Relaxed structures from a DFT study of B at the coincidence interface of Mo(110) with Ta-terminated WC-type TaN(0001)

They can include metastable forms and reference structures, such as a clean host or a free molecule. Learned potentials proposed many of the starting structures, and made any amorphous part.

A slab (BMo90N42Ta56), relaxed in r2SCAN with the first 43 atoms held:
189
Lattice="0 7.7175 0 -13.6428 0 0 0 0 35.09" pbc="T T F"
N -2.921 0.584 13.675
N -5.828 1.098 13.682
N -8.746 1.564 13.696
N -11.68 2.104 13.707
N -0.978 2.755 13.675
N -3.889 3.339 13.678
N -6.8 3.826 13.684
N -9.723 4.302 13.704
N -12.662 4.89 13.697
N -1.952 5.534 13.675
N -4.857 6.083 13.681
N -7.773 6.551 13.688
N -10.701 7.053 13.709
N 0 7.683 13.682
Ta -1.297 1.133 15.141
Ta -12.984 3.204 15.148
Ta -2.275 3.939 15.149
Ta -0.32 6.031 15.143
Ta -11.999 0.39 15.154
Ta -4.219 1.757 15.163
Ta -7.124 2.152 15.162
Ta -10.029 2.562 15.171
Ta -5.192 4.478 15.163
Ta -8.088 4.849 15.164
Ta -11.01 5.319 15.166
Ta -3.247 6.723 15.158
Ta -6.16 7.177 15.162
Ta -9.056 7.554 15.168
Mo -5.319 0.777 17.499
Mo -13.533 0.854 17.535
Mo -8.064 0.914 17.482
Mo -10.793 0.975 17.549
Mo -6.231 3.389 17.485
Mo -0.805 3.413 17.541
Mo -8.98 3.528 17.492
Mo -4.416 5.9 17.528
Mo -7.147 6.01 17.481
Mo -9.89 6.125 17.516
Mo -2.626 0.784 17.587
Mo -3.522 3.332 17.566
Mo -11.696 3.512 17.573
Mo -12.614 6.034 17.56
Mo -1.721 5.962 17.573
B -8.745 1.622 5.118
Ta -11.986 0.524 6.513
Ta -1.271 1.076 6.501
Ta -4.188 1.625 6.502
Ta -7.098 2.169 6.461
Ta -10.082 2.727 6.466
Ta -12.999 3.279 6.51
Ta -2.256 3.841 6.499
Ta -5.173 4.402 6.508
Ta -8.112 4.871 6.512
Ta -11.051 5.474 6.521
Ta -0.302 6.046 6.503
Ta -3.241 6.593 6.499
Ta -6.188 7.136 6.509
Ta -9.09 7.635 6.459
N -2.908 0.528 7.967
N -5.815 1.057 7.975
N -8.759 1.605 7.972
N -11.703 2.159 7.984
N -0.963 2.73 7.972
N -3.878 3.285 7.968
N -6.803 3.837 7.979
N -9.731 4.379 7.985
N -12.662 4.928 7.979
N -1.937 5.49 7.967
N -4.861 6.038 7.964
N -7.769 6.557 7.972
N -10.729 7.117 7.985
N -13.628 7.688 7.968
Ta -12.008 0.507 9.387
Ta -1.288 1.072 9.378
Ta -4.211 1.626 9.379
Ta -7.135 2.163 9.37
Ta -10.058 2.705 9.376
Ta -12.983 3.267 9.386
Ta -2.264 3.833 9.378
Ta -5.187 4.379 9.381
Ta -8.109 4.916 9.385
Ta -11.034 5.464 9.392
Ta -0.315 6.029 9.381
Ta -3.237 6.59 9.377
Ta -6.16 7.13 9.38
Ta -9.084 7.669 9.372
N -2.913 0.535 10.82
N -5.835 1.075 10.822
N -8.757 1.6 10.823
N -11.681 2.154 10.832
N -0.965 2.73 10.823
N -3.886 3.291 10.822
N -6.808 3.819 10.825
N -9.733 4.351 10.835
N -12.659 4.917 10.832
N -1.939 5.493 10.821
N -4.861 6.044 10.822
N -7.784 6.569 10.827
N -10.705 7.111 10.834
N -13.632 7.682 10.826
Ta -12.008 0.488 12.273
Ta -1.292 1.084 12.262
Ta -4.215 1.649 12.265
Ta -7.134 2.165 12.266
Ta -10.058 2.683 12.274
Ta -12.984 3.258 12.27
Ta -2.268 3.85 12.263
Ta -5.188 4.397 12.266
Ta -8.109 4.906 12.271
Ta -11.034 5.44 12.277
Ta -0.317 6.031 12.266
Ta -3.242 6.611 12.264
Ta -6.161 7.142 12.267
Ta -9.083 7.65 12.271
Mo -4.437 2.125 19.746
Mo -9.88 2.173 19.734
Mo -7.158 2.152 19.708
Mo -10.793 4.747 19.747
Mo -8.065 4.735 19.711
Mo -5.345 4.704 19.73
Mo -8.972 7.315 19.721
Mo -6.252 7.286 19.715
Mo -1.697 2.129 19.784
Mo -12.622 2.164 19.781
Mo -13.53 4.725 19.797
Mo -2.609 4.695 19.769
Mo -11.709 7.317 19.761
Mo -3.524 7.267 19.759
Mo -0.79 7.285 19.798
Mo -13.524 0.861 21.991
Mo -10.793 0.87 21.974
Mo -8.071 0.866 21.954
Mo -5.349 0.853 21.961
Mo -2.622 0.856 21.989
Mo -11.7 3.439 21.983
Mo -8.978 3.442 21.959
Mo -6.258 3.43 21.956
Mo -3.531 3.424 21.98
Mo -0.797 3.434 21.992
Mo -12.61 6.008 21.989
Mo -9.885 6.017 21.966
Mo -7.165 6.007 21.953
Mo -4.44 5.996 21.97
Mo -1.711 6.005 21.993
Mo -12.617 2.147 24.213
Mo -9.887 2.147 24.203
Mo -7.162 2.149 24.198
Mo -4.438 2.149 24.204
Mo -1.706 2.147 24.214
Mo -13.527 4.719 24.214
Mo -10.797 4.72 24.208
Mo -8.069 4.721 24.197
Mo -5.347 4.722 24.2
Mo -2.617 4.72 24.213
Mo -11.707 7.292 24.212
Mo -8.978 7.293 24.199
Mo -6.255 7.294 24.198
Mo -3.528 7.293 24.209
Mo -0.795 7.292 24.214
Mo -10.796 0.859 26.447
Mo -8.072 0.86 26.44
Mo -5.348 0.859 26.442
Mo -2.62 0.86 26.449
Mo -11.706 3.432 26.449
Mo -8.979 3.433 26.442
Mo -6.256 3.432 26.44
Mo -3.531 3.432 26.447
Mo -9.887 6.005 26.444
Mo -7.164 6.005 26.439
Mo -4.44 6.004 26.445
Mo -13.529 0.859 26.452
Mo -0.797 3.432 26.452
Mo -12.617 6.005 26.451
Mo -1.709 6.005 26.451
Mo -12.62 2.143 28.574
Mo -9.888 2.141 28.572
Mo -7.164 2.145 28.57
Mo -1.708 2.149 28.574
Mo -4.437 2.151 28.573
Mo -13.53 4.717 28.574
Mo -10.798 4.714 28.573
Mo -8.072 4.716 28.57
Mo -5.346 4.722 28.571
Mo -2.618 4.723 28.574
Mo -11.709 7.287 28.573
Mo -8.98 7.287 28.571
Mo -6.255 7.293 28.57
Mo -3.528 7.296 28.574
Mo -0.798 7.292 28.575

A slab (BMo90N42Ta56), relaxed in r2SCAN with the first 43 atoms held:
189
Lattice="0 7.7175 0 -13.6428 0 0 0 0 35.09" pbc="T T F"
N -2.921 0.584 13.675
N -5.828 1.098 13.682
N -8.746 1.564 13.696
N -11.68 2.104 13.707
N -0.978 2.755 13.675
N -3.889 3.339 13.678
N -6.8 3.826 13.684
N -9.723 4.302 13.704
N -12.662 4.89 13.697
N -1.952 5.534 13.675
N -4.857 6.083 13.681
N -7.773 6.551 13.688
N -10.701 7.053 13.709
N 0 7.683 13.682
Ta -1.297 1.133 15.141
Ta -12.984 3.204 15.148
Ta -2.275 3.939 15.149
Ta -0.32 6.031 15.143
Ta -11.999 0.39 15.154
Ta -4.219 1.757 15.163
Ta -7.124 2.152 15.162
Ta -10.029 2.562 15.171
Ta -5.192 4.478 15.163
Ta -8.088 4.849 15.164
Ta -11.01 5.319 15.166
Ta -3.247 6.723 15.158
Ta -6.16 7.177 15.162
Ta -9.056 7.554 15.168
Mo -5.319 0.777 17.499
Mo -13.533 0.854 17.535
Mo -8.064 0.914 17.482
Mo -10.793 0.975 17.549
Mo -6.231 3.389 17.485
Mo -0.805 3.413 17.541
Mo -8.98 3.528 17.492
Mo -4.416 5.9 17.528
Mo -7.147 6.01 17.481
Mo -9.89 6.125 17.516
Mo -2.626 0.784 17.587
Mo -3.522 3.332 17.566
Mo -11.696 3.512 17.573
Mo -12.614 6.034 17.56
Mo -1.721 5.962 17.573
Ta -12.003 0.514 6.506
Ta -1.284 1.071 6.501
Ta -4.21 1.624 6.501
Ta -7.134 2.171 6.505
Ta -10.056 2.718 6.508
Ta -12.978 3.272 6.505
Ta -2.259 3.829 6.5
Ta -5.185 4.379 6.502
Ta -8.108 4.925 6.506
Ta -11.029 5.474 6.508
Ta -0.309 6.03 6.503
Ta -3.235 6.586 6.5
Ta -6.16 7.134 6.503
Ta -9.082 7.68 6.507
N -2.911 0.524 7.968
N -5.835 1.071 7.971
N -8.758 1.614 7.976
N -11.68 2.165 7.976
N -0.961 2.725 7.97
N -3.886 3.28 7.968
N -6.809 3.824 7.973
N -9.732 4.368 7.977
N -12.655 4.924 7.974
N -1.936 5.484 7.969
N -4.86 6.035 7.969
N -7.784 6.577 7.974
N -10.706 7.125 7.977
N -13.629 7.683 7.972
Ta -12.007 0.506 9.383
Ta -1.288 1.07 9.377
Ta -4.213 1.625 9.377
Ta -7.136 2.166 9.381
Ta -10.059 2.708 9.386
Ta -12.982 3.266 9.381
Ta -2.263 3.829 9.376
Ta -5.187 4.379 9.378
Ta -8.111 4.918 9.383
Ta -11.033 5.465 9.385
Ta -0.314 6.027 9.379
Ta -3.238 6.587 9.376
Ta -6.162 7.132 9.38
Ta -9.085 7.671 9.385
N -2.913 0.534 10.819
N -5.835 1.074 10.823
N -8.758 1.602 10.832
N -11.682 2.153 10.831
N -0.964 2.729 10.821
N -3.887 3.29 10.819
N -6.809 3.822 10.826
N -9.733 4.354 10.833
N -12.657 4.916 10.828
N -1.939 5.491 10.819
N -4.861 6.042 10.821
N -7.783 6.57 10.829
N -10.707 7.111 10.833
N -13.632 7.681 10.823
Ta -12.009 0.488 12.272
Ta -1.292 1.083 12.262
Ta -4.215 1.648 12.265
Ta -7.134 2.166 12.27
Ta -10.059 2.683 12.277
Ta -12.984 3.258 12.269
Ta -2.267 3.85 12.262
Ta -5.187 4.398 12.267
Ta -8.109 4.907 12.272
Ta -11.034 5.441 12.276
Ta -0.317 6.03 12.265
Ta -3.241 6.611 12.264
Ta -6.161 7.142 12.268
Ta -9.084 7.651 12.275
Mo -4.435 2.129 19.746
Mo -9.877 2.177 19.736
Mo -7.155 2.156 19.71
Mo -8.061 4.741 19.714
Mo -5.342 4.708 19.729
Mo -10.789 4.751 19.749
Mo -8.969 7.32 19.72
Mo -6.248 7.29 19.714
Mo -1.695 2.134 19.783
Mo -12.62 2.168 19.782
Mo -13.526 4.73 19.797
Mo -2.606 4.7 19.768
Mo -11.705 7.321 19.761
Mo -3.522 7.271 19.759
Mo -0.788 7.29 19.797
Mo -13.515 0.875 21.988
Mo -10.785 0.878 21.976
Mo -8.066 0.87 21.956
Mo -5.343 0.86 21.964
Mo -2.614 0.867 21.99
Mo -11.692 3.448 21.986
Mo -8.974 3.449 21.962
Mo -6.253 3.436 21.958
Mo -3.525 3.432 21.98
Mo -0.791 3.444 21.994
Mo -12.605 6.019 21.99
Mo -9.882 6.025 21.968
Mo -7.163 6.011 21.951
Mo -4.436 6.002 21.972
Mo -1.705 6.015 21.995
Mo -12.609 2.161 24.215
Mo -9.878 2.158 24.204
Mo -7.159 2.163 24.195
Mo -4.433 2.157 24.203
Mo -1.698 2.161 24.216
Mo -13.514 4.728 24.211
Mo -10.79 4.732 24.21
Mo -8.062 4.73 24.199
Mo -5.34 4.731 24.202
Mo -2.607 4.734 24.212
Mo -11.702 7.306 24.216
Mo -8.967 7.302 24.203
Mo -6.247 7.303 24.202
Mo -3.521 7.304 24.203
Mo -0.788 7.305 24.217
Mo -5.364 0.835 26.402
Mo -8.066 0.866 26.439
Mo -2.618 0.88 26.447
Mo -8.97 3.441 26.442
Mo -6.246 3.435 26.445
Mo -3.521 3.447 26.425
Mo -11.697 3.451 26.45
Mo -9.875 6.017 26.449
Mo -4.422 6.01 26.444
Mo -1.672 6.058 26.41
Mo -13.53 0.901 26.467
Mo -10.791 0.874 26.452
Mo -0.789 3.456 26.458
Mo -12.605 6.026 26.451
Mo -7.144 5.991 26.454
Mo -4.474 2.092 28.569
Mo -12.619 2.178 28.584
Mo -9.882 2.152 28.571
Mo -7.177 2.158 28.576
Mo -13.497 4.732 28.581
Mo -10.781 4.732 28.573
Mo -8.053 4.712 28.58
Mo -2.562 4.807 28.572
Mo -11.694 7.312 28.573
Mo -8.971 7.291 28.572
Mo -6.25 7.279 28.553
Mo -3.517 7.309 28.574
Mo -0.782 7.336 28.558
Mo -1.767 2.228 28.688
Mo -5.268 4.673 28.683
B -3.521 3.449 29.83

A slab (BMo89N42Ta56), relaxed in r2SCAN with the first 43 atoms held:
188
Lattice="0 7.7175 0 -13.6428 0 0 0 0 35.09" pbc="T T F"
N -2.921 0.584 13.675
N -5.828 1.098 13.682
N -8.746 1.564 13.696
N -11.68 2.104 13.707
N -0.978 2.755 13.675
N -3.889 3.339 13.678
N -6.8 3.826 13.684
N -9.723 4.302 13.704
N -12.662 4.89 13.697
N -1.952 5.534 13.675
N -4.857 6.083 13.681
N -7.773 6.551 13.688
N -10.701 7.053 13.709
N 0 7.683 13.682
Ta -1.297 1.133 15.141
Ta -12.984 3.204 15.148
Ta -2.275 3.939 15.149
Ta -0.32 6.031 15.143
Ta -11.999 0.39 15.154
Ta -4.219 1.757 15.163
Ta -7.124 2.152 15.162
Ta -10.029 2.562 15.171
Ta -5.192 4.478 15.163
Ta -8.088 4.849 15.164
Ta -11.01 5.319 15.166
Ta -3.247 6.723 15.158
Ta -6.16 7.177 15.162
Ta -9.056 7.554 15.168
Mo -5.319 0.777 17.499
Mo -13.533 0.854 17.535
Mo -8.064 0.914 17.482
Mo -10.793 0.975 17.549
Mo -6.231 3.389 17.485
Mo -0.805 3.413 17.541
Mo -8.98 3.528 17.492
Mo -4.416 5.9 17.528
Mo -7.147 6.01 17.481
Mo -9.89 6.125 17.516
Mo -2.626 0.784 17.587
Mo -3.522 3.332 17.566
Mo -11.696 3.512 17.573
Mo -12.614 6.034 17.56
Mo -1.721 5.962 17.573
Ta -12.003 0.514 6.506
Ta -1.284 1.071 6.501
Ta -4.21 1.624 6.5
Ta -7.134 2.17 6.505
Ta -10.056 2.718 6.508
Ta -12.978 3.272 6.504
Ta -2.26 3.829 6.5
Ta -5.185 4.379 6.502
Ta -8.108 4.925 6.506
Ta -11.029 5.474 6.507
Ta -0.309 6.03 6.503
Ta -3.235 6.586 6.5
Ta -6.16 7.134 6.503
Ta -9.082 7.68 6.507
N -2.911 0.523 7.968
N -5.835 1.071 7.971
N -8.758 1.614 7.976
N -11.68 2.165 7.975
N -0.961 2.725 7.97
N -3.886 3.28 7.968
N -6.809 3.824 7.972
N -9.732 4.368 7.977
N -12.655 4.924 7.974
N -1.936 5.484 7.968
N -4.86 6.035 7.969
N -7.784 6.577 7.974
N -10.706 7.125 7.976
N -13.629 7.683 7.971
Ta -12.007 0.506 9.383
Ta -1.288 1.07 9.376
Ta -4.213 1.625 9.376
Ta -7.136 2.166 9.381
Ta -10.059 2.708 9.386
Ta -12.982 3.266 9.381
Ta -2.263 3.829 9.376
Ta -5.187 4.379 9.378
Ta -8.111 4.918 9.383
Ta -11.033 5.465 9.385
Ta -0.314 6.027 9.379
Ta -3.238 6.587 9.376
Ta -6.162 7.132 9.379
Ta -9.085 7.671 9.385
N -2.913 0.534 10.819
N -5.835 1.074 10.823
N -8.758 1.602 10.832
N -11.682 2.153 10.831
N -0.964 2.729 10.821
N -3.887 3.29 10.819
N -6.809 3.822 10.825
N -9.733 4.354 10.833
N -12.657 4.916 10.827
N -1.939 5.491 10.819
N -4.861 6.042 10.821
N -7.783 6.57 10.829
N -10.707 7.11 10.833
N -13.632 7.681 10.823
Ta -12.009 0.488 12.272
Ta -1.292 1.083 12.262
Ta -4.215 1.648 12.265
Ta -7.134 2.166 12.27
Ta -10.059 2.683 12.277
Ta -12.984 3.258 12.269
Ta -2.267 3.85 12.262
Ta -5.188 4.398 12.267
Ta -8.109 4.907 12.272
Ta -11.034 5.44 12.276
Ta -0.317 6.03 12.265
Ta -3.241 6.611 12.263
Ta -6.16 7.142 12.268
Ta -9.084 7.651 12.275
Mo -4.436 2.127 19.745
Mo -9.877 2.174 19.735
Mo -7.156 2.154 19.71
Mo -10.791 4.747 19.747
Mo -8.066 4.738 19.71
Mo -5.345 4.705 19.731
Mo -8.97 7.316 19.723
Mo -6.251 7.288 19.715
Mo -1.697 2.129 19.785
Mo -12.62 2.164 19.779
Mo -13.529 4.725 19.798
Mo -2.609 4.696 19.767
Mo -11.708 7.317 19.762
Mo -3.525 7.267 19.759
Mo -0.788 7.286 19.797
Mo -13.523 0.864 21.993
Mo -10.79 0.872 21.976
Mo -8.07 0.869 21.957
Mo -5.347 0.855 21.96
Mo -2.622 0.86 21.987
Mo -11.696 3.44 21.981
Mo -8.977 3.444 21.959
Mo -6.259 3.431 21.953
Mo -3.531 3.427 21.983
Mo -0.791 3.437 21.986
Mo -12.605 6.01 21.988
Mo -9.882 6.019 21.969
Mo -7.162 6.008 21.956
Mo -4.44 5.999 21.969
Mo -1.709 6.007 21.99
Mo -1.704 2.148 24.21
Mo -12.615 2.151 24.217
Mo -9.886 2.151 24.204
Mo -7.155 2.153 24.205
Mo -4.438 2.155 24.204
Mo -13.526 4.719 24.213
Mo -10.793 4.724 24.21
Mo -8.064 4.725 24.199
Mo -5.346 4.728 24.198
Mo -2.616 4.715 24.201
Mo -11.703 7.294 24.213
Mo -8.975 7.297 24.2
Mo -6.252 7.3 24.201
Mo -3.526 7.298 24.198
Mo -0.788 7.299 24.204
Mo -8.069 0.872 26.43
Mo -2.625 0.854 26.445
Mo -8.978 3.437 26.443
Mo -6.248 3.449 26.439
Mo -3.529 3.444 26.446
Mo -9.884 6.008 26.449
Mo -7.158 6.016 26.449
Mo -4.423 6.022 26.433
Mo -1.707 6.006 26.407
Mo -13.532 0.859 26.451
Mo -10.792 0.857 26.46
Mo -5.324 0.856 26.461
Mo -11.708 3.434 26.454
Mo -0.81 3.423 26.46
Mo -12.614 6.009 26.452
B -3.113 7.009 28.113
Mo -4.451 2.211 28.539
Mo -1.72 2.154 28.55
Mo -6.291 7.336 28.541
Mo -0.86 7.281 28.545
Mo -12.629 2.141 28.576
Mo -9.882 2.131 28.569
Mo -7.149 2.159 28.566
Mo -13.55 4.706 28.554
Mo -10.8 4.729 28.575
Mo -8.068 4.703 28.57
Mo -5.321 4.708 28.552
Mo -2.616 4.804 28.554
Mo -11.723 7.287 28.573
Mo -8.939 7.288 28.575

A slab (BMo89N42Ta56), relaxed in r2SCAN with the first 43 atoms held:
188
Lattice="0 7.7175 0 -13.6428 0 0 0 0 35.09" pbc="T T F"
N -2.921 0.584 13.675
N -5.828 1.098 13.682
N -8.746 1.564 13.696
N -11.68 2.104 13.707
N -0.978 2.755 13.675
N -3.889 3.339 13.678
N -6.8 3.826 13.684
N -9.723 4.302 13.704
N -12.662 4.89 13.697
N -1.952 5.534 13.675
N -4.857 6.083 13.681
N -7.773 6.551 13.688
N -10.701 7.053 13.709
N 0 7.683 13.682
Ta -1.297 1.133 15.141
Ta -12.984 3.204 15.148
Ta -2.275 3.939 15.149
Ta -0.32 6.031 15.143
Ta -11.999 0.39 15.154
Ta -4.219 1.757 15.163
Ta -7.124 2.152 15.162
Ta -10.029 2.562 15.171
Ta -5.192 4.478 15.163
Ta -8.088 4.849 15.164
Ta -11.01 5.319 15.166
Ta -3.247 6.723 15.158
Ta -6.16 7.177 15.162
Ta -9.056 7.554 15.168
Mo -5.319 0.777 17.499
Mo -13.533 0.854 17.535
Mo -8.064 0.914 17.482
Mo -10.793 0.975 17.549
Mo -6.231 3.389 17.485
Mo -0.805 3.413 17.541
Mo -8.98 3.528 17.492
Mo -4.416 5.9 17.528
Mo -7.147 6.01 17.481
Mo -9.89 6.125 17.516
Mo -2.626 0.784 17.587
Mo -3.522 3.332 17.566
Mo -11.696 3.512 17.573
Mo -12.614 6.034 17.56
Mo -1.721 5.962 17.573
Ta -12.003 0.514 6.506
Ta -1.284 1.071 6.501
Ta -4.21 1.624 6.5
Ta -7.134 2.17 6.505
Ta -10.056 2.718 6.508
Ta -12.978 3.272 6.505
Ta -2.26 3.829 6.5
Ta -5.185 4.379 6.502
Ta -8.108 4.925 6.506
Ta -11.03 5.474 6.507
Ta -0.309 6.03 6.503
Ta -3.235 6.586 6.5
Ta -6.16 7.134 6.503
Ta -9.082 7.68 6.507
N -2.911 0.523 7.968
N -5.835 1.071 7.971
N -8.758 1.614 7.976
N -11.68 2.165 7.975
N -0.961 2.725 7.97
N -3.886 3.28 7.968
N -6.809 3.824 7.972
N -9.732 4.368 7.977
N -12.655 4.924 7.974
N -1.936 5.484 7.968
N -4.86 6.035 7.969
N -7.784 6.577 7.974
N -10.706 7.125 7.976
N -13.629 7.683 7.971
Ta -12.007 0.506 9.383
Ta -1.288 1.07 9.376
Ta -4.213 1.625 9.376
Ta -7.136 2.166 9.381
Ta -10.059 2.708 9.386
Ta -12.982 3.266 9.381
Ta -2.263 3.829 9.376
Ta -5.187 4.379 9.378
Ta -8.111 4.918 9.383
Ta -11.033 5.465 9.385
Ta -0.314 6.027 9.379
Ta -3.238 6.587 9.376
Ta -6.162 7.132 9.379
Ta -9.085 7.671 9.385
N -2.914 0.534 10.819
N -5.835 1.074 10.823
N -8.758 1.602 10.832
N -11.682 2.153 10.831
N -0.964 2.729 10.821
N -3.887 3.29 10.819
N -6.809 3.822 10.826
N -9.733 4.354 10.833
N -12.657 4.916 10.827
N -1.939 5.491 10.819
N -4.861 6.042 10.821
N -7.783 6.57 10.829
N -10.707 7.111 10.833
N -13.632 7.681 10.823
Ta -12.009 0.488 12.272
Ta -1.292 1.083 12.262
Ta -4.215 1.648 12.265
Ta -7.134 2.166 12.27
Ta -10.059 2.683 12.277
Ta -12.984 3.258 12.269
Ta -2.267 3.85 12.262
Ta -5.188 4.398 12.267
Ta -8.109 4.907 12.272
Ta -11.034 5.44 12.276
Ta -0.317 6.03 12.265
Ta -3.241 6.611 12.264
Ta -6.161 7.142 12.268
Ta -9.084 7.651 12.275
Mo -4.435 2.127 19.745
Mo -9.879 2.175 19.735
Mo -7.156 2.155 19.71
Mo -10.793 4.749 19.747
Mo -8.066 4.739 19.709
Mo -5.344 4.706 19.731
Mo -8.97 7.317 19.721
Mo -6.252 7.288 19.715
Mo -1.696 2.131 19.786
Mo -12.62 2.165 19.78
Mo -13.529 4.726 19.799
Mo -2.608 4.696 19.767
Mo -11.709 7.318 19.763
Mo -3.523 7.268 19.759
Mo -0.789 7.285 19.798
Mo -6.259 3.434 21.95
Mo -13.523 0.865 21.995
Mo -10.791 0.874 21.977
Mo -8.072 0.87 21.954
Mo -5.347 0.857 21.959
Mo -2.617 0.859 21.988
Mo -11.697 3.442 21.983
Mo -8.978 3.447 21.957
Mo -3.526 3.429 21.984
Mo -0.792 3.439 21.991
Mo -12.608 6.011 21.991
Mo -9.884 6.02 21.968
Mo -7.162 6.01 21.955
Mo -4.435 5.998 21.97
Mo -1.708 6.009 21.992
Mo -1.701 2.149 24.213
Mo -12.616 2.151 24.215
Mo -9.884 2.152 24.206
Mo -7.157 2.158 24.196
Mo -4.433 2.163 24.193
Mo -13.529 4.724 24.222
Mo -10.791 4.725 24.209
Mo -8.065 4.726 24.202
Mo -5.343 4.729 24.196
Mo -2.611 4.723 24.214
Mo -11.703 7.296 24.214
Mo -8.975 7.299 24.2
Mo -6.256 7.295 24.188
Mo -3.524 7.297 24.199
Mo -0.792 7.295 24.218
Mo -8.067 0.867 26.441
Mo -5.343 0.869 26.398
Mo -2.629 0.854 26.438
Mo -8.97 3.441 26.447
Mo -3.523 3.431 26.446
Mo -6.235 3.452 26.448
Mo -12.612 6.004 26.442
Mo -7.154 6.016 26.438
Mo -4.426 6.023 26.441
Mo -13.527 0.859 26.463
Mo -10.791 0.866 26.453
Mo -11.7 3.438 26.451
Mo -0.796 3.426 26.452
Mo -9.884 6.017 26.458
Mo -1.725 6.02 26.471
B -3.939 7.587 28.108
Mo -7.137 2.168 28.549
Mo -5.328 4.725 28.545
Mo -2.594 4.672 28.543
Mo -6.186 7.316 28.543
Mo -0.748 7.26 28.546
Mo -9.875 2.138 28.576
Mo -4.43 2.078 28.551
Mo -12.614 2.169 28.575
Mo -1.727 2.175 28.557
Mo -13.538 4.715 28.572
Mo -10.793 4.736 28.568
Mo -8.053 4.73 28.574
Mo -11.74 7.299 28.577
Mo -8.955 7.298 28.571
